Relaxed structures from a DFT study of these cases:
- Sn on In's site with added H near the interface of amorphous Al2O3 on amorphous In3GaZn2O8
- Sn on In's site near the interface of amorphous Al2O3 on amorphous In3GaZn2O8

They can include metastable forms and reference structures, such as a clean host or a free molecule. Learned potentials proposed many of the starting structures, and made any amorphous part.

A periodic cell (Al52Ga10In29O158SnZn20, net moment 1 μB), relaxed in HSE06:
270
Lattice="11 0 0 0 11 0 0 0 26.1985" pbc="T T T"
O 7.548 9.475 0.226
O 0.343 10.063 0.189
In 8.238 3.538 0.401
O 5.526 7.184 0.585
In 2.589 3.747 0.652
Zn 6.958 0.24 0.799
Zn 3.616 0.338 0.769
O 9.254 5.18 1.005
Ga 5.74 5.305 1.035
O 6.001 3.197 1.122
In 3.462 7.466 1.092
O 1.31 7.711 1.127
In 9.389 9.091 1.07
O 3.871 5.222 1.406
In 0.116 5.999 1.421
Zn 0.058 2.418 1.608
O 9.186 2.266 1.699
O 3.271 9.668 1.734
O 3.299 2.034 1.909
Zn 1.334 9.715 1.947
O 1.051 3.979 2.265
O 5.861 0.14 2.405
O 9.46 7.494 2.393
O 0.863 0.795 2.559
O 8.858 10.51 2.554
O 6.536 5.666 2.73
Zn 8.474 5.732 2.71
In 5.363 2.135 2.761
O 3.907 7.256 3.145
Zn 4.113 5.166 3.416
Ga 10.324 0.09 3.491
Ga 2.345 1.536 3.471
Zn 8.874 2.71 3.536
O 0.562 6.494 3.604
O 0.243 9.44 3.625
In 4.247 9.43 3.581
O 7.161 1.963 3.945
O 9.436 4.496 4.012
Ga 10.197 7.731 4.103
In 7.246 10.701 4.135
O 4.723 3.499 4.172
O 6.132 8.928 4.169
O 3.505 0.329 4.28
In 0.639 4.425 4.314
Zn 2.306 7.089 4.292
O 10.036 1.477 4.611
In 6.418 6.897 4.565
O 2.654 5.256 4.832
O 1.763 2.57 4.885
O 8.53 7.133 4.986
O 2.924 8.687 5.226
Zn 1.168 9.486 5.383
In 6.294 2.879 5.612
O 8.796 10.175 5.584
O 6.84 4.989 5.673
O 10.819 8.098 5.888
Zn 4.302 0.502 6.035
O 6.322 0.497 5.973
In 8.939 4.984 6.047
In 3.102 3.878 6.226
O 0.081 4.847 6.29
O 5.173 6.946 6.263
In 9.131 1.051 6.473
Zn 1.151 1.579 6.524
O 4.499 2.379 6.614
O 8.097 2.948 6.759
In 8.85 8.406 6.809
O 1.172 10.643 6.877
Zn 0.342 6.569 7.065
In 3.858 8.231 7.107
Zn 5.845 5.467 7.306
O 10.588 1.973 7.521
O 9.311 6.428 7.642
O 4.319 10.272 7.608
O 2.1 2.824 7.76
O 1.744 7.752 7.876
O 7.164 8.787 7.975
In 6.423 10.779 7.975
O 4.158 4.69 8.074
Ga 0.892 9.461 8.225
O 8.328 0.573 8.402
In 3.983 2.513 8.7
O 10.144 9.16 8.826
In 7.759 2.772 8.855
O 6.793 4.832 8.946
O 5.929 1.681 8.963
In 0.343 3.003 9.1
O 4.356 7.982 9.193
Zn 8.624 5.591 9.254
O 9.422 3.842 9.73
Zn 2.204 7.493 9.817
In 6.508 8.083 9.803
O 1.787 9.64 9.84
In 3.913 10.067 9.805
O 3.256 1.035 9.971
In 4.778 5.224 10.03
In 9.25 0.079 10.177
O 6.011 10.072 10.35
O 10.838 1.333 10.399
O 1.745 3.768 10.415
Ga 10.098 8.059 10.362
O 8.456 7.179 10.452
Zn 1.502 0.45 10.661
O 4.568 3.27 10.73
O 0.468 6.915 10.675
O 7.945 1.697 10.909
Zn 5.936 1.758 10.969
O 3.145 6.295 11.033
O 5.95 6.525 11.196
Ga 2.925 2.833 11.572
O 9.795 9.51 11.558
In 9.24 2.952 11.877
In 1.35 5.331 11.869
O 3.673 9.458 11.975
Zn 7.787 6.4 12.178
O 2.103 1.341 12.316
In 4.387 7.424 12.311
Zn 5.547 10.269 12.412
O 10.823 3.983 12.515
O 5.394 1.133 12.708
O 7.989 4.563 12.71
O 2.863 4.151 12.859
O 6.091 8.5 12.955
Ga 9.907 9.008 13.331
O 10.042 1.414 13.363
Ga 0.865 1.452 13.627
O 8.558 7.689 13.589
In 2.458 9.451 13.65
O 0.586 8.398 13.783
O 0.837 5.684 14.04
O 3.317 7.501 14.024
Ga 5.918 1.924 14.24
Al 10.981 4.194 14.239
O 5.632 3.784 14.263
Al 7.417 4.154 14.311
Zn 3.808 4.393 14.416
O 7.705 2.389 14.516
O 1.366 10.952 14.576
Sn 7.082 8.597 14.652
O 0.994 2.871 14.787
O 6.487 10.467 14.788
O 9.409 9.948 14.858
Al 0.739 7.098 14.98
In 9.186 1.101 15.263
O 9.553 4.401 15.281
O 7.3 5.625 15.397
O 3.084 9.374 15.723
Al 3.601 7.622 15.849
O 4.069 5.787 15.912
O 10.178 7.257 15.888
O 5.676 7.687 15.896
O 5.297 1.535 15.988
Al 8.982 5.937 16.014
O 1.913 6.875 16.247
O 3.062 3.534 16.291
Al 9.778 8.976 16.322
Al 1.855 10.525 16.271
Al 6.23 0.075 16.41
Al 5.775 5.839 16.413
Al 1.264 2.634 16.559
O 8.037 8.493 16.567
O 10.441 2.052 16.738
Al 2.398 5.192 16.718
O 7.919 0.393 16.863
O 2.116 1.138 16.882
O 0.307 9.723 16.931
Al 4.574 2.856 16.977
O 0.704 4.334 17.042
O 5.75 4.183 17.246
Al 9.81 3.633 17.304
O 5.517 9.822 17.415
Al 6.527 8.262 17.525
O 8.899 5.212 17.624
O 8.071 2.912 17.798
O 3.876 7.75 17.85
O 6.606 6.436 17.96
Al 7.281 4.455 18.131
O 2.604 10.258 18.215
Al 4.09 9.402 18.349
Al 7.955 1.278 18.382
O 4.218 2.046 18.474
O 2.575 5.315 18.464
Al 2.56 1.138 18.722
Al 0.847 9.645 18.672
O 1.458 2.595 18.77
Al 2.713 6.979 18.949
O 6.478 0.644 19.14
O 10.233 3.531 19.138
Al 1.109 4.396 19.073
O 1.338 8.028 19.157
O 6.839 8.557 19.256
O 10.156 9.129 19.258
O 9.347 0.933 19.401
O 0.061 5.796 19.432
O 0.804 0.24 19.536
Al 10.904 1.89 19.506
Al 7.213 6.82 19.71
O 7.484 4.78 19.872
Al 9.448 5.073 19.899
Al 10.666 7.471 19.901
Al 5.083 1.574 19.98
O 8.929 6.84 20.012
O 4.529 9.386 20.129
Al 6.374 10.018 20.29
Al 9.484 10.387 20.262
O 3.35 0.906 20.405
O 3.43 6.815 20.548
O 1.83 4.342 20.893
O 5.923 6.424 20.878
O 5.918 2.864 20.973
O 7.97 10.247 21.054
O 0.455 1.937 21.246
Al 6.123 4.665 21.33
Al 4.819 7.798 21.304
O 5.57 0.397 21.365
Al 0.957 0.226 21.455
O 2.068 9.849 21.529
Al 3.785 10.504 21.477
O 9.831 4.671 21.592
Al 2.932 5.527 21.636
O 0.138 7.469 21.612
O 10.416 10.436 21.727
O 6.16 8.83 21.945
Al 1.358 3.132 22.083
O 4.347 4.598 22.2
Al 6.514 1.702 22.314
Al 1.683 8.188 22.381
Al 0.089 5.789 22.495
O 3.609 8.31 22.576
Al 7.538 9.619 22.645
O 8.168 2.329 22.688
O 7.169 4.883 22.828
O 1.865 6.334 22.784
O 2.743 2.452 23.008
Al 8.824 4.158 22.965
O 0.607 4.077 23.32
O 3.969 10.95 23.274
O 1.014 0.447 23.411
Al 10.431 10.023 23.421
O 6.993 0.11 23.536
Al 4.132 3.423 23.512
O 8.956 8.932 23.45
O 5.572 2.409 23.679
O 9.767 5.916 23.717
O 0.724 8.832 23.846
Al 2.64 0.889 23.87
O 4.977 6.461 24.045
Al 6.52 5.786 24.228
Al 4.108 7.922 24.207
Al 8.579 1.582 24.262
Al 5.393 10.82 24.331
Al 9.207 7.407 24.391
O 9.828 0.35 24.545
O 9.34 3.388 24.592
O 7.515 7.146 24.817
O 5.348 9.118 24.797
Al 0.076 3.834 24.961
Al 0.529 0.597 25.35
O 4 3.395 25.292
O 2.781 8.046 25.336
O 2.345 0.614 25.54
O 7.458 1.809 25.629
Al 5.675 2.582 25.579
O 6.579 4.65 25.579
Al 0.982 8.412 25.611
O 5.18 0.77 25.814
O 0.441 2.314 25.843
O 10.223 7.79 25.766
Al 6.508 8.232 25.807
O 1.022 4.926 25.966

A periodic cell (Al52Ga10HIn29O158SnZn20), relaxed in r2SCAN:
271
Lattice="11 0 0 0 11 0 0 0 26.1985" pbc="T T T"
O 0.331 10.067 0.214
O 7.537 9.474 0.251
In 8.236 3.521 0.399
In 2.554 3.76 0.64
O 5.543 7.163 0.62
Zn 6.928 0.234 0.823
Zn 3.588 0.352 0.783
O 9.221 5.19 1.01
Ga 5.73 5.274 1.048
In 3.471 7.467 1.109
In 9.391 9.11 1.092
O 5.971 3.197 1.152
O 1.318 7.733 1.164
O 3.852 5.229 1.416
In 0.088 6.033 1.429
Zn 0.045 2.447 1.625
O 9.179 2.257 1.723
O 3.27 9.683 1.744
O 3.286 2.055 1.911
Zn 1.335 9.718 1.964
O 1.033 4.006 2.276
O 5.843 0.128 2.439
O 9.441 7.502 2.429
O 0.861 0.813 2.554
O 8.85 10.532 2.574
Zn 8.455 5.739 2.716
In 5.329 2.137 2.803
O 6.523 5.645 2.757
O 3.938 7.279 3.172
Zn 4.13 5.209 3.419
Ga 10.328 0.118 3.495
Ga 2.33 1.567 3.471
Zn 8.867 2.757 3.546
O 0.568 6.539 3.634
O 0.242 9.463 3.639
In 4.284 9.477 3.577
O 7.161 1.991 3.944
O 9.441 4.533 4.024
Ga 10.188 7.757 4.144
O 4.711 3.548 4.204
O 6.16 8.941 4.194
In 7.266 10.723 4.158
O 3.536 0.393 4.269
In 0.648 4.463 4.329
Zn 2.313 7.151 4.301
O 10.045 1.519 4.602
In 6.42 6.91 4.576
O 2.662 5.319 4.826
O 1.768 2.605 4.887
O 8.538 7.161 5.041
O 2.955 8.74 5.235
Zn 1.185 9.514 5.384
In 6.318 2.9 5.639
O 8.826 10.184 5.6
O 6.845 5.021 5.685
O 10.843 8.137 5.921
Zn 4.288 0.533 6.043
O 6.32 0.513 5.97
In 8.958 5.033 6.072
In 3.154 3.927 6.192
O 0.111 4.881 6.321
O 5.202 7.001 6.305
In 9.186 1.071 6.476
Zn 1.198 1.618 6.533
O 4.507 2.405 6.605
O 8.157 2.983 6.73
In 8.865 8.447 6.889
O 1.193 10.685 6.869
Zn 0.393 6.608 7.081
In 3.897 8.297 7.153
Zn 5.885 5.527 7.332
O 10.638 1.995 7.541
O 4.28 10.347 7.609
O 2.13 2.89 7.733
O 9.368 6.469 7.67
O 1.795 7.794 7.893
In 6.42 10.815 7.991
O 4.188 4.765 8.076
O 7.202 8.81 8.112
Ga 0.947 9.502 8.229
O 8.365 0.589 8.369
In 4.01 2.6 8.7
In 7.817 2.815 8.842
O 10.192 9.197 8.824
O 5.971 1.801 8.855
O 6.858 4.849 8.913
In 0.4 3.082 9.094
Zn 8.639 5.657 9.27
O 4.355 8.107 9.281
O 9.469 3.903 9.704
Zn 2.353 7.524 9.839
O 1.793 9.719 9.864
In 3.916 10.162 9.868
O 3.245 1.147 10.006
In 9.304 0.092 10.136
In 4.872 5.232 10.052
In 6.619 8.335 10.085
O 6.012 10.399 10.159
O 10.84 1.42 10.409
O 1.86 3.777 10.394
Ga 10.213 8.081 10.373
O 8.566 7.226 10.467
O 0.6 6.949 10.646
Zn 1.477 0.499 10.675
O 4.667 3.275 10.722
Zn 5.987 1.608 10.867
O 7.981 1.684 10.856
O 3.266 6.318 11.092
O 6.07 6.535 11.125
O 9.875 9.553 11.534
Ga 3.029 2.767 11.552
In 9.294 2.938 11.829
In 1.466 5.331 11.863
O 3.748 9.527 12.031
Zn 7.883 6.325 12.12
O 2.123 1.317 12.327
In 4.573 7.472 12.334
O 10.87 4.028 12.437
O 6.389 8.796 12.378
O 8.01 4.51 12.645
O 5.336 1.293 12.687
Zn 5.502 10.432 12.707
O 2.914 4.077 12.86
O 10.035 1.421 13.302
Ga 9.891 9.025 13.313
O 8.625 7.632 13.522
Ga 0.857 1.442 13.608
In 2.438 9.429 13.637
H 6.061 6.775 13.704
O 0.578 8.365 13.744
O 0.919 5.661 14.043
O 3.41 7.525 14.011
Ga 5.88 2.122 14.196
Al 10.973 4.215 14.169
O 5.701 3.946 14.284
Al 7.571 4.208 14.327
Zn 3.869 4.564 14.336
Sn 6.894 8.252 14.408
O 7.697 2.403 14.496
O 1.317 10.934 14.56
O 6.259 10.155 14.669
O 0.934 2.869 14.761
O 9.44 9.981 14.823
Al 0.725 7.085 14.97
O 9.47 4.475 15.09
In 9.172 1.093 15.217
O 7.308 5.635 15.469
O 3.029 9.354 15.729
O 5.248 1.498 15.876
O 4.026 5.74 15.922
O 10.184 7.245 15.883
Al 3.597 7.61 15.873
Al 8.983 5.943 16.038
O 5.579 7.643 15.979
O 1.899 6.86 16.238
Al 6.133 10.966 16.234
O 2.999 3.487 16.315
Al 9.708 8.961 16.268
Al 1.786 10.497 16.259
Al 5.745 5.793 16.427
Al 1.24 2.62 16.521
O 7.993 8.421 16.461
O 7.799 0.352 16.748
O 10.398 2.03 16.715
Al 2.362 5.159 16.706
O 2.05 1.104 16.879
Al 4.529 2.8 16.94
O 0.246 9.701 16.932
O 0.636 4.296 17.053
O 5.711 4.126 17.25
Al 9.786 3.558 17.4
O 5.476 9.819 17.398
Al 6.525 8.256 17.475
O 8.903 5.142 17.614
O 8.038 2.853 17.8
O 3.827 7.73 17.872
O 6.599 6.385 17.977
Al 7.252 4.413 18.128
O 2.564 10.228 18.232
Al 7.894 1.191 18.311
O 4.202 1.964 18.436
Al 4.064 9.384 18.35
O 2.534 5.285 18.46
Al 2.528 1.099 18.713
Al 0.799 9.602 18.667
O 1.423 2.553 18.803
Al 2.677 6.948 18.958
Al 1.094 4.355 19.096
O 6.462 0.591 19.169
O 10.188 3.471 19.196
O 1.294 7.987 19.166
O 6.835 8.55 19.224
O 9.305 0.864 19.343
O 10.115 9.08 19.276
Al 10.868 1.832 19.529
O 0.026 5.742 19.465
O 0.759 0.19 19.561
Al 7.187 6.811 19.692
O 7.469 4.72 19.88
Al 9.411 5.028 19.943
Al 10.635 7.43 19.917
Al 5.057 1.533 19.966
O 8.896 6.799 20.036
O 4.516 9.357 20.139
Al 6.362 9.995 20.283
Al 9.451 10.349 20.267
O 3.324 0.879 20.409
O 3.396 6.788 20.559
O 1.817 4.303 20.905
O 5.9 6.399 20.863
O 5.876 2.834 20.966
O 7.945 10.219 21.08
O 0.414 1.896 21.273
Al 6.105 4.64 21.313
Al 4.796 7.77 21.304
O 5.541 0.364 21.388
Al 0.928 0.184 21.462
Al 3.768 10.48 21.489
O 9.8 4.641 21.637
Al 2.911 5.497 21.649
O 0.115 7.434 21.632
O 2.05 9.82 21.552
O 10.383 10.403 21.743
O 6.146 8.783 21.967
Al 1.34 3.09 22.093
O 4.334 4.579 22.209
Al 6.471 1.68 22.301
Al 1.666 8.154 22.397
Al 0.074 5.758 22.53
O 3.596 8.279 22.589
O 8.135 2.279 22.687
Al 7.524 9.575 22.665
O 7.147 4.85 22.826
O 1.855 6.303 22.809
O 2.732 2.408 23.008
Al 8.775 4.069 22.964
O 0.608 4.044 23.334
O 3.949 10.911 23.304
O 0.981 0.412 23.441
Al 10.42 10.002 23.442
Al 4.111 3.398 23.513
O 8.945 8.902 23.487
O 6.997 0.083 23.576
O 5.554 2.382 23.689
O 9.803 5.89 23.792
Al 2.616 0.855 23.886
O 0.708 8.801 23.87
O 4.964 6.431 24.082
Al 6.513 5.758 24.232
Al 4.104 7.901 24.218
Al 8.498 1.488 24.265
Al 9.213 7.379 24.433
Al 5.378 10.798 24.36
O 9.798 0.32 24.58
O 9.301 3.355 24.596
O 7.513 7.11 24.845
O 5.348 9.092 24.821
Al 0.028 3.861 24.965
O 3.979 3.392 25.297
Al 0.496 0.612 25.374
O 2.779 8.044 25.354
O 2.316 0.627 25.566
Al 5.654 2.583 25.597
O 6.561 4.602 25.574
Al 0.983 8.406 25.633
O 7.427 1.78 25.663
O 5.155 0.761 25.838
O 10.225 7.769 25.82
Al 6.514 8.21 25.83
O 0.418 2.339 25.863
O 0.988 4.959 25.968

A periodic cell (Al52Ga10HIn29O158SnZn20, charge +2), relaxed in r2SCAN:
271
Lattice="11 0 0 0 11 0 0 0 26.1985" pbc="T T T"
O 0.341 10.068 0.216
O 7.544 9.478 0.254
In 8.25 3.523 0.401
In 2.559 3.743 0.639
O 5.549 7.155 0.63
Zn 6.941 0.242 0.81
Zn 3.614 0.333 0.78
O 9.234 5.186 1.013
Ga 5.732 5.265 1.053
In 3.477 7.446 1.111
In 9.404 9.118 1.075
O 5.984 3.197 1.159
O 1.329 7.733 1.178
O 3.855 5.21 1.429
In 0.095 6.035 1.417
Zn 0.053 2.447 1.618
O 9.191 2.237 1.711
O 3.279 9.665 1.739
O 3.299 2.038 1.916
Zn 1.345 9.717 1.958
O 1.048 3.989 2.284
O 5.839 0.114 2.431
O 9.434 7.504 2.409
O 0.86 0.804 2.546
O 8.847 10.532 2.567
Zn 8.453 5.742 2.702
In 5.331 2.129 2.788
O 6.524 5.619 2.767
O 3.957 7.247 3.183
Zn 4.094 5.165 3.421
Ga 10.325 0.125 3.474
Ga 2.329 1.55 3.459
Zn 8.865 2.746 3.521
O 0.556 6.517 3.632
O 0.227 9.457 3.624
In 4.287 9.46 3.561
O 7.163 1.982 3.933
O 9.429 4.518 4.013
Ga 10.182 7.749 4.108
In 7.258 10.703 4.113
O 4.675 3.503 4.229
O 6.145 8.929 4.228
O 3.497 0.35 4.276
In 0.629 4.439 4.324
Zn 2.307 7.116 4.266
In 6.38 6.884 4.548
O 10.046 1.516 4.606
O 1.756 2.575 4.887
O 2.637 5.291 4.85
O 8.517 7.127 5.01
O 2.941 8.706 5.21
Zn 1.179 9.5 5.339
In 6.297 2.864 5.621
O 8.792 10.181 5.585
O 6.821 4.978 5.685
O 6.29 0.511 5.928
O 10.822 8.123 5.897
Zn 4.25 0.5 6.03
In 8.923 5.019 6.04
In 3.143 3.852 6.168
O 0.059 4.819 6.328
O 5.193 6.949 6.302
In 9.136 1.064 6.447
Zn 1.161 1.568 6.495
O 4.506 2.348 6.649
O 8.114 2.954 6.775
In 8.844 8.417 6.803
O 1.285 10.639 6.844
Zn 0.353 6.564 7.021
In 3.85 8.239 7.086
Zn 5.837 5.448 7.308
O 10.628 1.798 7.593
O 4.312 10.284 7.62
O 2.088 2.836 7.723
O 9.318 6.455 7.66
O 1.744 7.757 7.834
In 6.407 10.797 7.903
O 7.149 8.815 7.974
O 4.173 4.68 8.085
Ga 0.902 9.481 8.182
O 8.302 0.564 8.364
In 3.946 2.521 8.714
O 10.142 9.185 8.787
In 7.743 2.749 8.862
O 5.903 1.644 8.969
O 6.804 4.844 8.972
In 0.358 2.988 9.076
Zn 8.667 5.568 9.245
O 4.349 7.995 9.205
O 9.433 3.82 9.697
Zn 2.168 7.455 9.734
In 6.505 8.082 9.776
O 1.774 9.636 9.819
In 3.913 10.075 9.807
O 3.244 1.041 10.016
In 4.85 5.175 10.035
In 9.286 0.056 10.09
Ga 10.099 8.046 10.309
O 1.81 3.675 10.393
O 8.443 7.183 10.412
O 10.824 1.352 10.452
O 6.007 10.017 10.501
O 0.446 6.868 10.597
Zn 1.478 0.435 10.67
O 4.612 3.24 10.752
O 7.932 1.64 10.871
O 3.098 6.207 10.901
Zn 5.944 1.717 10.971
O 5.928 6.595 11.234
O 9.828 9.516 11.489
Ga 2.973 2.758 11.603
In 1.341 5.251 11.79
In 9.243 2.866 11.854
O 3.645 9.458 11.957
Zn 7.802 6.349 12.117
In 4.215 7.378 12.169
O 2.113 1.27 12.354
O 10.858 3.882 12.444
Zn 5.489 10.306 12.45
O 7.971 4.527 12.588
O 5.333 1.17 12.72
O 2.893 4.136 12.844
O 10.008 1.313 13.343
O 5.787 8.483 13.298
Ga 9.907 9.051 13.268
O 8.456 7.799 13.403
Ga 0.827 1.436 13.623
In 2.417 9.521 13.639
O 0.573 8.407 13.704
O 0.82 5.688 13.928
O 3.357 7.57 14.002
H 5.06 8.487 13.96
Ga 5.902 2.017 14.22
O 5.678 3.87 14.231
Al 10.965 4.195 14.157
Al 7.523 4.199 14.268
Zn 3.841 4.446 14.401
O 7.708 2.401 14.455
O 1.286 10.95 14.619
O 0.953 2.876 14.754
Sn 7.261 8.66 14.769
O 6.499 10.482 14.765
Al 0.719 7.091 14.893
O 9.335 9.864 14.86
O 9.443 4.455 15.012
In 9.143 1.1 15.264
O 7.306 5.711 15.333
O 3.086 9.401 15.699
O 10.153 7.248 15.794
O 4.075 5.831 15.901
Al 3.568 7.641 15.878
O 5.726 7.74 15.918
O 5.27 1.569 15.953
Al 8.994 5.895 15.958
O 1.878 6.875 16.177
O 3.042 3.563 16.263
Al 1.861 10.541 16.304
Al 6.187 0.104 16.392
Al 5.798 5.872 16.382
Al 9.821 8.947 16.368
Al 1.234 2.65 16.523
O 10.408 2.063 16.719
Al 2.357 5.202 16.703
O 8.091 8.511 16.679
O 7.881 0.403 16.858
O 2.1 1.169 16.882
O 0.319 9.716 16.948
Al 4.557 2.887 16.966
O 0.65 4.335 17.011
O 5.761 4.199 17.2
Al 9.791 3.573 17.438
O 5.506 9.845 17.42
O 8.895 5.155 17.541
Al 6.525 8.276 17.564
O 3.848 7.772 17.839
O 8.05 2.889 17.856
O 6.618 6.436 17.967
Al 7.268 4.457 18.134
O 2.6 10.272 18.2
Al 7.936 1.246 18.411
O 2.55 5.328 18.447
Al 4.09 9.421 18.375
O 4.219 2.07 18.466
Al 2.555 1.163 18.73
Al 0.852 9.646 18.704
O 1.437 2.607 18.795
Al 2.723 6.979 18.972
Al 1.124 4.398 19.127
O 6.463 0.622 19.167
O 10.212 3.514 19.211
O 1.342 8.022 19.169
O 6.829 8.56 19.289
O 10.156 9.12 19.27
O 9.346 0.907 19.412
O 0.044 5.781 19.447
O 0.814 0.24 19.564
Al 10.902 1.873 19.564
Al 7.215 6.819 19.73
O 7.5 4.785 19.875
Al 10.67 7.464 19.926
Al 5.078 1.581 19.985
Al 9.441 5.068 19.981
O 8.93 6.84 20.041
O 4.522 9.384 20.151
Al 6.369 10.018 20.332
Al 9.475 10.365 20.291
O 3.359 0.909 20.401
O 3.437 6.803 20.561
O 1.841 4.337 20.91
O 5.926 6.421 20.895
O 5.922 2.867 20.973
O 7.966 10.241 21.094
O 0.448 1.929 21.29
Al 6.117 4.665 21.349
Al 4.82 7.792 21.332
O 5.563 0.4 21.396
Al 0.951 0.216 21.499
O 2.073 9.848 21.549
Al 3.786 10.514 21.5
O 0.146 7.456 21.637
O 9.836 4.662 21.651
Al 2.939 5.526 21.666
O 10.415 10.414 21.754
O 6.154 8.827 21.982
Al 1.372 3.123 22.11
O 4.354 4.594 22.215
Al 6.503 1.706 22.32
Al 1.691 8.183 22.411
Al 0.103 5.783 22.554
O 3.61 8.296 22.601
O 8.166 2.301 22.698
Al 7.546 9.596 22.686
O 7.175 4.87 22.84
O 1.88 6.329 22.82
O 2.759 2.428 23.013
Al 8.807 4.1 22.987
O 0.638 4.074 23.348
O 3.972 10.932 23.307
O 1.011 0.438 23.443
Al 4.132 3.419 23.527
O 8.963 8.908 23.494
Al 10.434 10.007 23.454
O 7.016 0.1 23.585
O 5.578 2.409 23.695
O 9.808 5.896 23.794
Al 2.644 0.878 23.9
O 0.732 8.822 23.877
O 4.98 6.439 24.076
Al 6.528 5.767 24.247
Al 4.114 7.905 24.23
Al 8.531 1.509 24.273
Al 9.22 7.383 24.443
Al 5.397 10.8 24.366
O 9.823 0.33 24.585
O 9.332 3.363 24.61
O 5.355 9.097 24.833
O 7.524 7.118 24.861
Al 0.055 3.866 24.975
O 3.992 3.394 25.307
Al 0.521 0.614 25.379
O 2.788 8.034 25.362
O 2.338 0.619 25.574
Al 5.673 2.592 25.598
O 6.568 4.603 25.581
Al 1 8.407 25.638
O 7.446 1.79 25.664
O 5.174 0.769 25.841
O 10.246 7.765 25.819
Al 6.518 8.212 25.845
O 0.46 2.346 25.865
O 1.007 4.967 25.978
